Relaxed structures: Fm-3m Pt(100) on Cmmm Ta5B6(111)

13 cells of Pt(100) on 2 of Ta5B6(111), with [012] along [10-1]; the film is strained by +3.4% and −0.9% in the plane and −1.8% along its normal. The learned potential PET-MAD placed the film on the substrate, for up to three pairs of terminations. DFT then relaxed up to 6 Å on each side of the interface, with the rest of the substrate held and the rest of the film rigid, and the same atoms of each slab alone.

The interface (B72Pt78Ta60), relaxed in r2SCAN+rVV10:
210
Lattice="9.0835 0 0 -1.0855 11.3575 0 0 0 38.4" pbc="T T F"
B 0.613 10.857 7.122
B 5.155 10.857 7.122
B 0.614 9.178 7.29
B 5.156 9.178 7.29
Ta 2.855 10.024 7.287
Ta 7.397 10.024 7.287
Ta 0.605 3.143 7.844
Ta 5.147 3.143 7.844
B 2.883 3.776 7.795
B 7.425 3.776 7.795
B 0.6 0.664 7.873
B 5.141 0.664 7.873
Ta 2.882 1.339 8.025
Ta 7.424 1.339 8.025
B -0.486 8.172 8.238
B 4.056 8.172 8.238
Ta 1.79 7.553 8.517
Ta 6.331 7.553 8.517
B 1.803 5.027 8.565
B 6.345 5.027 8.565
Ta -0.476 5.709 8.69
Ta 4.066 5.709 8.69
B 2.973 11.12 9.299
B 7.515 11.12 9.299
Ta 0.682 10.229 9.428
Ta 5.224 10.229 9.428
B 2.975 9.333 9.473
B 7.517 9.333 9.473
B 0.701 4.08 9.977
B 5.243 4.08 9.977
Ta 2.971 3.351 10.081
Ta 7.513 3.351 10.081
Ta 0.695 1.561 10.219
Ta 5.237 1.561 10.219
B 2.96 0.836 10.301
B 7.501 0.836 10.301
Ta -0.39 7.758 10.731
Ta 4.152 7.758 10.731
B 1.875 8.48 10.664
B 6.417 8.48 10.664
Ta 1.881 5.956 10.909
Ta 6.423 5.956 10.909
B -0.389 5.232 10.986
B 4.152 5.232 10.986
B 0.781 11.34 11.54
B 5.323 11.34 11.54
Ta 3.052 10.45 11.621
Ta 7.594 10.45 11.621
B 0.783 9.562 11.716
B 5.324 9.562 11.716
B 3.059 4.317 12.238
B 7.601 4.317 12.238
Ta 0.785 3.576 12.3
Ta 5.327 3.576 12.3
Ta 3.056 1.781 12.48
Ta 7.598 1.781 12.48
B 0.786 1.066 12.552
B 5.327 1.066 12.552
B -0.3 8.706 12.925
B 4.242 8.706 12.925
Ta 1.971 7.991 12.996
Ta 6.513 7.991 12.996
B 1.971 5.469 13.25
B 6.513 5.469 13.25
Ta -0.3 6.195 13.177
Ta 4.242 6.195 13.177
B 4.242 0.211 13.777
B 8.784 0.211 13.777
Ta 0.886 10.678 13.867
Ta 5.427 10.678 13.867
B 3.156 9.787 13.956
B 7.698 9.787 13.956
B 0.886 4.529 14.484
B 5.427 4.529 14.484
Ta 3.156 3.803 14.557
Ta 7.698 3.803 14.557
Ta 0.886 2.014 14.725
Ta 5.433 2.004 14.732
B 3.158 1.292 14.804
B 7.699 1.287 14.809
Ta -0.201 8.204 15.248
Ta 4.345 8.21 15.248
B 2.072 8.931 15.174
B 6.614 8.936 15.184
Ta 2.068 6.414 15.441
Ta 6.615 6.414 15.437
B -0.197 5.683 15.525
B 4.344 5.678 15.509
B 2.071 0.449 16.014
B 6.612 0.437 16.048
Ta 3.267 10.901 16.109
Ta 7.809 10.915 16.115
B 0.985 10.005 16.189
B 5.524 10.015 16.22
B 3.256 4.75 16.748
Ta 5.529 4.009 16.832
B 7.801 4.743 16.774
Ta 0.983 4.014 16.856
B 0.995 1.536 17.047
Ta 3.264 2.241 16.997
Ta 7.799 2.232 17.007
B 5.519 1.51 17.064
B -0.099 9.158 17.418
B 4.433 9.151 17.427
Ta 2.166 8.443 17.522
Ta 6.723 8.456 17.525
Ta -0.106 6.648 17.75
Ta 4.451 6.643 17.695
B 2.175 5.909 17.761
B 6.725 5.885 17.754
Ta 1.092 11.126 18.249
B 4.486 0.632 18.325
B 9.013 0.674 18.267
Ta 5.596 11.118 18.349
B 7.905 10.261 18.416
B 3.403 10.247 18.468
B 1.085 5 18.988
B 5.621 4.98 18.961
Ta 7.866 4.222 19.143
Ta 3.332 4.25 19.063
B 3.333 1.563 19.29
B 7.875 1.703 19.276
Ta 1.118 2.367 19.32
Ta 5.605 2.363 19.34
B 2.293 9.524 19.634
B 6.778 9.401 19.697
Ta 4.534 8.701 19.79
Ta 0.006 8.832 19.797
B 4.514 6.136 19.927
Ta 2.269 6.88 19.908
Ta 6.776 6.873 19.876
B 0.018 6.137 20.051
Pt 7.667 11.26 20.44
Pt 1.299 11.27 20.917
Pt 3.327 2.556 21.143
Pt 1.341 4.439 21.098
Pt 5.402 4.396 21.083
Pt 8.145 2.488 21.238
Pt 5.482 10.266 21.646
Pt 2.612 9.088 21.698
Pt 5.722 1.478 21.843
Pt 7.848 5.223 21.773
Pt 0.402 7.386 21.774
Pt 4.077 6.794 21.869
Pt 6.622 7.81 22.163
Pt 1.249 1.56 22.731
Pt 2.976 4.821 23.372
Pt 7.799 0.747 23.492
Pt 1.043 10.414 23.496
Pt 6.754 3.284 23.571
Pt 0.382 3.991 23.598
Pt 7.634 9.615 23.639
Pt 3.676 11.079 23.59
Pt 3.883 2.297 23.665
Pt 5.713 5.763 23.718
Pt 2.087 7.471 23.785
Pt 4.653 8.573 23.781
Pt 8.386 6.754 23.999
Pt 5.822 1.502 25.52
Pt 2.126 3.176 25.51
Pt 5.695 10.322 25.535
Pt -0.683 11.225 25.53
Pt 3.041 0.622 25.567
Pt 8.541 2.36 25.567
Pt 4.794 4.066 25.553
Pt 7.528 4.899 25.625
Pt 1.206 5.769 25.606
Pt 3.885 6.676 25.595
Pt 6.53 7.678 25.628
Pt 0.252 8.592 25.603
Pt 2.904 9.403 25.607
Pt 7.614 0.624 27.495
Pt 1.242 1.498 27.495
Pt 3.954 2.371 27.495
Pt 6.665 3.245 27.495
Pt 0.293 4.119 27.495
Pt 3.005 4.992 27.495
Pt 5.716 5.866 27.495
Pt 8.427 6.74 27.495
Pt 2.055 7.613 27.495
Pt 4.767 8.487 27.495
Pt 7.478 9.361 27.495
Pt 1.106 10.234 27.495
Pt 3.818 11.108 27.495
Pt 3.074 0.625 29.419
Pt 5.785 1.498 29.419
Pt 8.497 2.372 29.419
Pt 2.125 3.246 29.419
Pt 4.836 4.119 29.419
Pt 7.548 4.993 29.419
Pt 1.176 5.867 29.419
Pt 3.887 6.74 29.419
Pt 6.598 7.614 29.419
Pt 0.226 8.488 29.419
Pt 2.938 9.361 29.419
Pt 5.649 10.235 29.419
Pt -0.723 11.109 29.419
Pt 7.615 0.628 31.296
Pt 1.243 1.501 31.296
Pt 3.954 2.375 31.296
Pt 6.666 3.249 31.296
Pt 0.294 4.122 31.296
Pt 3.005 4.996 31.296
Pt 5.716 5.87 31.296
Pt 8.428 6.743 31.296
Pt 2.056 7.617 31.296
Pt 4.767 8.491 31.296
Pt 7.479 9.364 31.296
Pt 1.107 10.238 31.296
Pt 3.818 11.111 31.296

The strained slab of Fm-3m Pt(100) alone (Pt78), relaxed in r2SCAN+rVV10:
78
Lattice="9.0835 0 0 -1.0855 11.3575 0 0 0 23.04" pbc="T T F"
Pt 3.026 0.573 6.788
Pt 5.737 1.446 6.788
Pt 8.448 2.32 6.788
Pt 2.076 3.193 6.788
Pt 4.788 4.067 6.788
Pt 7.5 4.941 6.788
Pt 1.127 5.814 6.788
Pt 3.839 6.688 6.788
Pt 6.55 7.562 6.788
Pt 0.177 8.435 6.788
Pt 2.89 9.309 6.788
Pt 5.601 10.183 6.788
Pt -0.772 11.056 6.788
Pt 7.567 0.572 8.661
Pt 1.196 1.446 8.661
Pt 3.907 2.32 8.66
Pt 6.619 3.193 8.66
Pt 0.246 4.067 8.661
Pt 2.958 4.941 8.66
Pt 5.669 5.814 8.66
Pt 8.381 6.688 8.661
Pt 2.009 7.562 8.66
Pt 4.72 8.435 8.661
Pt 7.431 9.309 8.661
Pt 1.059 10.182 8.66
Pt 3.771 11.056 8.661
Pt 3.026 0.572 10.569
Pt 5.738 1.445 10.569
Pt 8.449 2.319 10.569
Pt 2.077 3.192 10.569
Pt 4.788 4.066 10.569
Pt 7.5 4.94 10.569
Pt 1.128 5.814 10.569
Pt 3.839 6.687 10.569
Pt 6.551 7.561 10.569
Pt 0.179 8.434 10.569
Pt 2.89 9.308 10.569
Pt 5.601 10.182 10.569
Pt -0.77 11.055 10.569
Pt 7.569 0.571 12.48
Pt 1.197 1.445 12.48
Pt 3.908 2.318 12.48
Pt 6.62 3.192 12.48
Pt 0.248 4.066 12.48
Pt 2.959 4.939 12.48
Pt 5.67 5.813 12.48
Pt 8.382 6.687 12.48
Pt 2.01 7.56 12.48
Pt 4.721 8.434 12.48
Pt 7.433 9.307 12.48
Pt 1.06 10.181 12.48
Pt 3.772 11.055 12.48
Pt 3.028 0.572 14.404
Pt 5.74 1.445 14.404
Pt 8.451 2.319 14.404
Pt 2.079 3.193 14.404
Pt 4.79 4.066 14.404
Pt 7.502 4.94 14.404
Pt 1.13 5.814 14.404
Pt 3.841 6.687 14.404
Pt 6.553 7.561 14.404
Pt 0.181 8.434 14.404
Pt 2.892 9.308 14.404
Pt 5.604 10.182 14.404
Pt -0.769 11.056 14.404
Pt 7.569 0.575 16.281
Pt 1.197 1.448 16.281
Pt 3.909 2.322 16.281
Pt 6.62 3.196 16.281
Pt 0.248 4.069 16.281
Pt 2.959 4.943 16.281
Pt 5.671 5.816 16.281
Pt 8.382 6.69 16.281
Pt 2.01 7.564 16.281
Pt 4.721 8.437 16.281
Pt 7.433 9.311 16.281
Pt 1.061 10.185 16.281
Pt 3.772 11.058 16.281

The interface (B72Pt78Ta60), relaxed in r2SCAN+rVV10:
210
Lattice="9.0835 0 0 -1.0855 11.3575 0 0 0 38.4" pbc="T T F"
Ta 0.607 3.135 7.316
Ta 5.149 3.135 7.316
B 2.882 3.772 7.252
B 7.423 3.772 7.252
B 0.609 0.723 7.535
B 5.151 0.723 7.535
Ta 2.862 1.365 7.496
Ta 7.404 1.365 7.496
B -0.473 8.166 7.917
B 4.069 8.166 7.917
B 1.805 5.028 8.039
B 6.347 5.028 8.039
Ta 1.768 7.519 7.996
Ta 6.309 7.519 7.996
Ta -0.474 5.723 8.164
Ta 4.068 5.723 8.164
B 2.975 11.09 8.552
B 7.516 11.09 8.552
B 2.97 9.321 8.718
B 7.512 9.321 8.718
Ta 0.695 10.226 8.838
Ta 5.237 10.226 8.838
B 0.696 4.07 9.444
B 5.238 4.07 9.444
Ta 2.968 3.337 9.542
Ta 7.51 3.337 9.542
Ta 0.7 1.567 9.714
Ta 5.241 1.567 9.714
B 2.976 0.821 9.751
B 7.518 0.821 9.751
B 1.892 8.491 10.109
B 6.434 8.491 10.109
Ta -0.385 7.758 10.218
Ta 4.157 7.758 10.218
B -0.392 5.231 10.447
B 4.15 5.231 10.447
Ta 1.88 5.962 10.366
Ta 6.421 5.962 10.366
Ta 3.055 10.443 11.038
Ta 7.597 10.443 11.038
B 0.786 11.33 10.966
B 5.328 11.33 10.966
B 0.787 9.56 11.139
B 5.328 9.56 11.139
B 3.058 4.313 11.692
B 7.6 4.313 11.692
Ta 0.788 3.579 11.769
Ta 5.33 3.579 11.769
Ta 3.055 1.771 11.942
Ta 7.597 1.771 11.942
B 0.785 1.047 12.013
B 5.326 1.047 12.013
Ta 1.971 7.991 12.446
Ta 6.513 7.991 12.446
B -0.3 8.706 12.375
B 4.242 8.706 12.375
Ta -0.3 6.195 12.627
Ta 4.242 6.195 12.627
B 1.971 5.469 12.699
B 6.513 5.469 12.699
B 4.242 0.211 13.227
B 8.784 0.211 13.227
Ta 0.886 10.678 13.317
Ta 5.427 10.678 13.317
B 3.156 9.787 13.406
B 7.698 9.787 13.406
B 0.886 4.529 13.934
B 5.427 4.529 13.934
Ta 3.156 3.803 14.007
Ta 7.698 3.803 14.007
Ta 0.885 2.007 14.187
Ta 5.427 2.007 14.187
B 3.156 1.292 14.259
B 7.698 1.292 14.259
B 2.071 8.932 14.632
B 6.613 8.932 14.632
Ta -0.198 8.217 14.711
Ta 4.343 8.222 14.697
Ta 2.07 6.422 14.884
Ta 6.62 6.42 14.884
B -0.197 5.688 14.971
B 4.345 5.683 14.955
B 2.078 0.435 15.49
B 6.62 0.443 15.485
Ta 3.263 10.904 15.56
Ta 7.808 10.901 15.558
B 0.992 10.012 15.663
B 5.533 10.018 15.659
B 3.26 4.761 16.188
B 7.802 4.751 16.22
Ta 0.988 4.026 16.287
Ta 5.538 4.023 16.27
Ta 3.265 2.234 16.448
Ta 7.802 2.237 16.446
B 0.988 1.52 16.514
B 5.535 1.526 16.526
B -0.089 9.145 16.909
B 4.451 9.172 16.878
Ta 2.182 8.447 16.964
Ta 6.727 8.441 16.963
Ta 4.452 6.649 17.123
B 2.181 5.926 17.205
B 6.724 5.905 17.214
Ta -0.104 6.637 17.184
B 8.998 0.659 17.736
B 4.465 0.672 17.759
Ta 1.108 11.116 17.836
Ta 5.656 11.155 17.814
B 7.927 10.224 17.903
B 3.377 10.255 17.921
B 5.614 5 18.382
B 1.091 5.055 18.383
Ta 3.335 4.275 18.499
Ta 7.892 4.28 18.6
B 3.345 1.684 18.722
B 7.892 1.748 18.745
Ta 1.106 2.42 18.704
Ta 5.619 2.478 18.74
B 2.291 9.409 19.095
B 6.832 9.373 19.102
Ta 4.572 8.677 19.184
Ta -0.008 8.634 19.274
B 4.489 6.141 19.386
Ta 6.734 6.838 19.389
Ta 2.312 6.875 19.393
B 0.011 6.205 19.541
B 6.868 0.919 20.018
B 5.745 10.413 20.033
Ta 7.949 11.316 19.974
Ta 4.603 0.041 20.069
B 2.256 0.822 20.059
B 1.3 10.472 20.19
Pt 1.332 4.491 20.444
Pt 5.429 4.529 20.519
Pt 3.297 2.596 20.694
Pt 8.277 2.586 20.746
Pt 2.745 9.085 21.206
Pt 7.875 5.339 21.254
Pt 4.451 7.005 21.317
Pt 6.719 8.645 21.295
Pt 0.82 7.051 21.54
Pt 5.737 2.163 21.628
Pt 0.102 9.721 21.784
Pt 5.718 11.155 21.918
Pt 1.141 1.089 22.013
Pt 1.656 3.443 22.768
Pt 2.941 5.897 23.294
Pt 4.565 9.227 23.308
Pt 4.146 3.372 23.38
Pt 6.706 4.203 23.357
Pt 7.852 1.716 23.451
Pt 5.725 6.742 23.533
Pt 4.816 0.59 23.584
Pt 0.111 5.287 23.587
Pt 8.214 7.79 23.551
Pt 1.934 8.454 23.63
Pt 7.466 10.386 23.691
Pt 1.259 11.106 23.778
Pt 0.397 0.819 25.447
Pt 3.059 1.675 25.434
Pt 5.84 2.477 25.405
Pt 8.545 3.371 25.415
Pt 2.111 4.204 25.371
Pt 4.787 5.04 25.421
Pt 3.847 7.621 25.432
Pt 7.462 5.952 25.494
Pt 1.16 6.792 25.521
Pt 6.457 8.595 25.462
Pt 0.167 9.421 25.54
Pt 3.001 10.251 25.507
Pt 5.638 11.232 25.452
Pt 4.886 0.711 27.378
Pt 7.597 1.584 27.378
Pt 1.225 2.458 27.378
Pt 3.937 3.332 27.378
Pt 6.648 4.205 27.378
Pt 0.276 5.079 27.378
Pt 2.987 5.953 27.378
Pt 5.699 6.826 27.378
Pt -0.673 7.7 27.378
Pt 2.038 8.574 27.378
Pt 4.75 9.447 27.378
Pt 7.461 10.321 27.378
Pt 1.089 11.194 27.378
Pt 0.345 0.711 29.302
Pt 3.057 1.585 29.302
Pt 5.768 2.459 29.302
Pt 8.48 3.332 29.302
Pt 2.108 4.206 29.302
Pt 4.819 5.08 29.302
Pt 7.53 5.953 29.302
Pt 1.158 6.827 29.302
Pt 3.87 7.701 29.302
Pt 6.581 8.574 29.302
Pt 0.209 9.448 29.302
Pt 2.921 10.322 29.302
Pt 5.632 11.195 29.302
Pt 4.886 0.714 31.178
Pt 7.598 1.588 31.178
Pt 1.226 2.462 31.178
Pt 3.937 3.335 31.178
Pt 6.648 4.209 31.178
Pt 0.276 5.082 31.178
Pt 2.988 5.956 31.178
Pt 5.699 6.83 31.178
Pt -0.673 7.704 31.178
Pt 2.039 8.577 31.178
Pt 4.75 9.451 31.178
Pt 7.461 10.324 31.178
Pt 1.089 11.198 31.178

The interface (B72Pt78Ta60), relaxed in r2SCAN+rVV10:
210
Lattice="9.0835 0 0 -1.0855 11.3575 0 0 0 38.4" pbc="T T F"
B -0.469 8.187 7.135
B 4.073 8.187 7.135
Ta 1.792 7.526 7.214
Ta 6.334 7.526 7.214
Ta -0.47 5.766 7.389
Ta 4.072 5.766 7.389
B 1.801 5.121 7.452
B 6.343 5.121 7.452
B 2.971 9.387 7.859
B 7.513 9.387 7.859
B 3.016 11.101 7.987
B 7.558 11.101 7.987
Ta 0.692 10.176 8.113
Ta 5.233 10.176 8.113
B 0.719 4.026 8.446
B 5.261 4.026 8.446
B 2.966 0.869 8.735
B 7.508 0.869 8.735
Ta 2.984 3.39 8.702
Ta 7.526 3.39 8.702
Ta 0.704 1.544 8.887
Ta 5.246 1.544 8.887
B 1.891 8.47 9.339
B 6.433 8.47 9.339
Ta -0.391 7.751 9.432
Ta 4.151 7.751 9.432
Ta 1.882 5.98 9.611
Ta 6.423 5.98 9.611
B -0.385 5.242 9.654
B 4.157 5.242 9.654
B 0.805 11.35 10.165
B 5.347 11.35 10.165
Ta 3.053 10.442 10.271
Ta 7.595 10.442 10.271
B 0.79 9.568 10.352
B 5.332 9.568 10.352
Ta 0.8 3.578 10.926
Ta 5.341 3.578 10.926
B 3.068 4.303 10.861
B 7.61 4.303 10.861
Ta 3.07 1.777 11.099
Ta 7.612 1.777 11.099
B 0.792 1.056 11.177
B 5.334 1.056 11.177
B -0.302 8.716 11.582
B 4.24 8.716 11.582
Ta 1.968 7.993 11.658
Ta 6.51 7.993 11.658
Ta -0.302 6.186 11.835
Ta 4.24 6.186 11.835
B 1.972 5.452 11.907
B 6.513 5.452 11.907
B 4.242 0.211 12.417
B 8.784 0.211 12.417
Ta 0.886 10.678 12.507
Ta 5.427 10.678 12.507
B 3.156 9.787 12.596
B 7.698 9.787 12.596
B 0.886 4.529 13.124
B 5.427 4.529 13.124
Ta 3.156 3.803 13.197
Ta 7.698 3.803 13.197
B 3.156 1.292 13.449
B 7.698 1.292 13.449
Ta 0.885 2.007 13.377
Ta 5.427 2.007 13.377
B 2.071 8.932 13.822
B 6.613 8.932 13.822
Ta -0.2 8.217 13.894
Ta 4.342 8.217 13.894
B -0.2 5.696 14.147
B 4.342 5.696 14.147
Ta 2.071 6.422 14.074
Ta 6.613 6.422 14.074
B 2.071 0.438 14.675
B 6.613 0.438 14.675
Ta 3.257 10.904 14.762
Ta 7.806 10.901 14.756
B 0.987 10.008 14.857
B 5.525 10.013 14.856
Ta 0.998 4.034 15.448
B 3.263 4.766 15.394
B 7.802 4.768 15.374
Ta 5.528 4.033 15.453
Ta 3.26 2.239 15.623
Ta 7.802 2.231 15.606
B 0.988 1.514 15.688
B 5.529 1.514 15.689
B -0.096 9.154 16.09
B 4.438 9.151 16.097
Ta 2.179 8.443 16.166
Ta 6.714 8.437 16.162
B 2.181 5.935 16.437
B 6.716 5.922 16.415
Ta -0.093 6.658 16.351
Ta 4.444 6.656 16.373
B 4.456 0.664 16.945
B 8.996 0.661 16.924
Ta 1.101 11.119 17.013
Ta 5.637 11.119 17.014
B 3.362 10.239 17.122
B 7.912 10.235 17.113
B 1.106 4.996 17.637
Ta 7.916 4.244 17.683
B 5.634 4.977 17.651
Ta 3.361 4.268 17.763
B 3.369 1.742 17.925
B 7.91 1.707 17.915
Ta 1.106 2.472 17.868
Ta 5.644 2.474 17.864
B 2.256 9.416 18.304
B 6.79 9.428 18.269
Ta -0.002 8.681 18.442
Ta 4.546 8.716 18.453
B -0.013 6.125 18.614
Ta 6.801 6.847 18.601
B 4.557 6.082 18.67
Ta 2.267 6.878 18.697
B 2.272 0.863 19.131
B 6.851 0.879 19.165
Ta 4.528 0.021 19.279
Ta 7.993 11.328 19.268
B 1.154 10.457 19.383
B 5.707 10.533 19.443
B 7.981 5.196 19.761
Ta 1.132 4.53 19.969
Ta 5.744 4.468 19.99
B 3.48 5.124 19.968
B 1.181 1.909 20.11
B 5.778 1.987 20.089
Ta 3.437 2.619 20.088
Ta 8.033 2.633 20.072
Pt 6.93 8.918 20.368
Pt 2.227 8.928 20.451
Pt -0.067 7.042 20.65
Pt 4.79 7.123 20.558
Pt 2.319 0.237 21.305
Pt 4.614 9.966 21.322
Pt 2.404 6.348 21.506
Pt 7.717 4.719 21.744
Pt 4.988 1.21 21.833
Pt 7.658 11.013 21.865
Pt 1.227 2.881 21.968
Pt 3.81 4.142 22.075
Pt 7.51 2.01 22.431
Pt 5.532 5.983 22.856
Pt 6.72 8.747 23.082
Pt 3.93 8.131 23.293
Pt 2.857 10.649 23.441
Pt 1.251 7.519 23.476
Pt 7.941 6.514 23.63
Pt 0.269 9.933 23.585
Pt 5.555 11.227 23.62
Pt 3.135 2.04 23.727
Pt 5.683 3.26 23.752
Pt 2.008 4.863 23.81
Pt 0.49 1.144 23.9
Pt 8.604 3.867 24.037
Pt 5.746 7.387 25.363
Pt 4.97 1.161 25.519
Pt 3.144 6.56 25.5
Pt 2.083 9.05 25.535
Pt 2.3 0.281 25.617
Pt 7.548 2.024 25.601
Pt 3.958 3.955 25.596
Pt 6.624 4.842 25.616
Pt -0.661 8.267 25.565
Pt 4.703 9.831 25.577
Pt 7.402 10.737 25.569
Pt 1.356 2.945 25.685
Pt 0.364 5.697 25.696
Pt 6.753 0.358 27.51
Pt 0.381 1.231 27.51
Pt 3.092 2.105 27.51
Pt 5.804 2.979 27.51
Pt 8.515 3.852 27.51
Pt 2.143 4.726 27.51
Pt 4.855 5.6 27.51
Pt 7.566 6.473 27.51
Pt 1.194 7.347 27.51
Pt 3.905 8.221 27.51
Pt 6.617 9.094 27.51
Pt 0.245 9.968 27.51
Pt 2.956 10.841 27.51
Pt 2.213 0.358 29.434
Pt 4.924 1.232 29.434
Pt 7.636 2.106 29.434
Pt 1.264 2.979 29.434
Pt 3.975 3.853 29.434
Pt 6.686 4.727 29.434
Pt 0.314 5.6 29.434
Pt 3.026 6.474 29.434
Pt 5.737 7.348 29.434
Pt -0.635 8.221 29.434
Pt 2.076 9.095 29.434
Pt 4.788 9.969 29.434
Pt 7.499 10.842 29.434
Pt 6.753 0.361 31.311
Pt 0.381 1.235 31.311
Pt 3.093 2.109 31.311
Pt 5.804 2.982 31.311
Pt 8.516 3.856 31.311
Pt 2.144 4.729 31.311
Pt 4.855 5.603 31.311
Pt 7.566 6.477 31.311
Pt 1.194 7.351 31.311
Pt 3.906 8.224 31.311
Pt 6.617 9.098 31.311
Pt 0.245 9.971 31.311
Pt 2.957 10.845 31.311
